Relaxed structures: Fm-3m RbH(100) on I-43m Ca4Al6O13(100)

4 cells of RbH(100) on 1 of Ca4Al6O13(100), with [01-1] along [001]; the film is strained by +4.2% and +4.2% in the plane and −0.9% along its normal. The learned potential PET-MAD placed the film on the substrate, for up to three pairs of terminations. DFT then relaxed up to 6 Å on each side of the interface, with the rest of the substrate held and the rest of the film rigid, and the same atoms of each slab alone.

The interface (30 Al, 20 Ca, 28 H, 65 O and 28 Rb atoms), relaxed in r2SCAN+rVV10:
171
Lattice="8.7841 0 0 0 8.7841 0 0 0 56" pbc="T T F"
Ca 3.032 1.887 7.332
O 0.798 2.04 7.256
Al 0.293 3.564 7.826
O 1.289 4.854 8.258
O 4.991 1.2 8.352
O 7.483 3.464 8.415
Ca 7.353 1.173 8.455
O 5.714 5.687 8.914
O 3.197 3.094 9.08
Al 6.621 4.373 9.635
Al 2.229 4.425 9.661
Al 4.478 2.107 9.772
Al 4.611 6.43 9.928
O 8.444 0.33 10.103
O 3.149 5.717 10.429
O 5.654 3.172 10.512
O 7.582 5.138 10.893
O 3.624 1.178 10.993
O 1.282 3.696 10.957
O 5.221 7.58 11.016
Ca 1.317 1.418 11.102
Ca 7.533 7.421 11.122
Al 0.001 4.402 11.916
Al 4.389 8.777 12.007
Ca 5.776 3.036 12.775
Ca 2.992 5.713 12.779
O 8.02 3.184 12.916
O 0.766 5.644 12.893
O 5.582 0.815 12.978
O 3.183 7.943 12.962
O 1.229 1.229 13.364
O 7.555 7.555 13.364
Al 2.196 0 14.151
Al 6.588 0 14.151
Al 0 2.196 14.151
O 4.392 4.392 14.151
Al 0 6.588 14.151
O 7.555 1.229 14.938
O 1.229 7.555 14.938
O 3.163 0.787 15.38
O 0.787 3.163 15.38
O 7.997 5.621 15.38
O 5.621 7.997 15.38
Ca 3.043 3.043 15.5
Ca 5.742 5.742 15.5
Al 4.392 0 16.347
Al 0 4.392 16.347
Ca 7.434 1.349 17.193
Ca 1.349 7.434 17.193
O 5.179 1.229 17.314
O 7.555 3.605 17.314
O 1.229 5.179 17.314
O 3.605 7.555 17.314
O 3.163 3.163 17.756
O 5.621 5.621 17.756
O 0 0 18.543
Al 4.392 2.196 18.543
Al 2.196 4.392 18.543
Al 6.588 4.392 18.543
Al 4.392 6.588 18.543
O 5.621 3.163 19.33
O 3.163 5.621 19.33
O 3.605 1.229 19.772
O 1.229 3.605 19.772
O 7.555 5.179 19.772
O 5.179 7.555 19.772
Ca 1.349 1.349 19.892
Ca 7.434 7.434 19.892
Al 4.392 0 20.739
Al 0 4.392 20.739
Ca 5.742 3.043 21.585
Ca 3.043 5.742 21.585
O 5.621 0.787 21.706
O 7.997 3.163 21.706
O 0.787 5.621 21.706
O 3.163 7.997 21.706
O 1.229 1.229 22.148
O 7.555 7.555 22.148
Al 2.196 0 22.935
Al 6.588 0 22.935
Al 0 2.196 22.935
O 4.392 4.392 22.935
Al 0 6.588 22.935
O 7.555 1.229 23.722
O 1.229 7.555 23.722
O 3.184 0.804 24.131
O 0.785 3.192 24.155
O 8.036 5.647 24.205
O 5.62 7.962 24.151
Ca 3.018 3.037 24.309
Ca 5.813 5.712 24.257
Al 4.37 8.746 25.09
Al 8.771 4.375 25.172
Ca 1.203 7.401 25.929
Ca 7.384 1.34 26.014
O 3.534 7.46 25.968
O 7.484 3.615 26.075
O 5.078 1.118 26.173
O 1.151 5.146 26.233
O 3.062 3.183 26.583
O 5.657 5.642 26.597
Al 4.149 6.278 27.008
O 0.151 0.128 27.076
Al 4.227 2.111 27.363
Al 6.566 4.326 27.401
Al 2.105 4.373 27.482
O 5.5 3.109 28.017
O 3.101 5.679 28.182
Ca 1.25 1.269 28.614
O 7.521 4.897 28.731
O 3.63 1.233 28.756
O 1.308 3.573 28.784
Rb 8.007 7.405 29.413
Al 8.511 3.729 29.542
O 7.981 2.069 29.556
Ca 5.783 1.76 29.771
Rb 3.508 7.472 30.391
H 1.391 0.265 30.783
H 5.953 8.577 30.931
Rb 2.875 3.139 31.052
H 0.08 4.247 31.114
H 5.501 2.768 31.734
Rb 8.072 1.382 32.116
Rb 5.679 4.796 33.79
H 3.392 6.83 33.794
Rb 5.348 0.488 33.913
H 2.944 2.531 34.004
Rb 0.954 4.82 34.044
H 7.807 7.267 34.078
Rb 1.447 0.081 34.226
H 7.697 2.8 34.345
H 1.115 0.384 36.992
H 5.507 0.384 36.992
Rb 3.311 2.58 36.992
Rb 7.703 2.58 36.992
H 1.115 4.776 36.992
H 5.507 4.776 36.992
Rb 3.311 6.972 36.992
Rb 7.703 6.972 36.992
Rb 1.115 0.384 39.945
Rb 5.507 0.384 39.945
H 3.311 2.58 39.945
H 7.703 2.58 39.945
Rb 1.115 4.776 39.945
Rb 5.507 4.776 39.945
H 3.311 6.972 39.945
H 7.703 6.972 39.945
H 1.115 0.384 42.898
H 5.507 0.384 42.898
Rb 3.311 2.58 42.898
Rb 7.703 2.58 42.898
H 1.115 4.776 42.898
H 5.507 4.776 42.898
Rb 3.311 6.972 42.898
Rb 7.703 6.972 42.898
Rb 1.125 0.393 45.852
Rb 5.517 0.393 45.852
H 3.306 2.579 45.868
H 7.698 2.579 45.868
Rb 1.125 4.785 45.852
Rb 5.517 4.785 45.852
H 3.306 6.971 45.868
H 7.698 6.971 45.868
H 1.108 0.378 48.741
H 5.5 0.378 48.741
H 1.108 4.77 48.741
H 5.5 4.77 48.741
Rb 3.31 2.579 48.804
Rb 7.702 2.579 48.804
Rb 3.31 6.971 48.804
Rb 7.702 6.971 48.804

The strained slab of Fm-3m RbH(100) alone (28 H and 28 Rb atoms), relaxed in r2SCAN+rVV10:
56
Lattice="8.7841 0 0 0 8.7841 0 0 0 32" pbc="T T F"
Rb 3.34 2.564 7.139
Rb 7.732 2.564 7.139
Rb 3.34 6.956 7.139
Rb 7.732 6.956 7.139
H 1.14 0.367 7.205
H 5.532 0.367 7.205
H 1.14 4.759 7.205
H 5.532 4.759 7.205
Rb 1.144 0.369 10.1
Rb 5.536 0.369 10.1
H 3.337 2.563 10.081
H 7.729 2.563 10.081
Rb 1.144 4.761 10.1
Rb 5.536 4.761 10.1
H 3.337 6.955 10.081
H 7.729 6.955 10.081
H 1.145 0.368 13.049
H 5.537 0.368 13.049
Rb 3.341 2.564 13.049
Rb 7.733 2.564 13.049
H 1.145 4.76 13.049
H 5.537 4.76 13.049
Rb 3.341 6.956 13.049
Rb 7.733 6.956 13.049
Rb 1.145 0.368 16.002
Rb 5.537 0.368 16.002
H 3.341 2.564 16.002
H 7.733 2.564 16.002
Rb 1.145 4.76 16.002
Rb 5.537 4.76 16.002
H 3.341 6.956 16.002
H 7.733 6.956 16.002
H 1.145 0.368 18.954
H 5.537 0.368 18.954
Rb 3.341 2.564 18.954
Rb 7.733 2.564 18.954
H 1.145 4.76 18.954
H 5.537 4.76 18.954
Rb 3.341 6.956 18.954
Rb 7.733 6.956 18.954
Rb 1.156 0.377 21.908
Rb 5.548 0.377 21.908
H 3.336 2.563 21.925
H 7.728 2.563 21.925
Rb 1.156 4.769 21.908
Rb 5.548 4.769 21.908
H 3.336 6.955 21.925
H 7.728 6.955 21.925
H 1.138 0.362 24.798
H 5.53 0.362 24.798
H 1.138 4.754 24.798
H 5.53 4.754 24.798
Rb 3.34 2.563 24.861
Rb 7.732 2.563 24.861
Rb 3.34 6.955 24.861
Rb 7.732 6.955 24.861
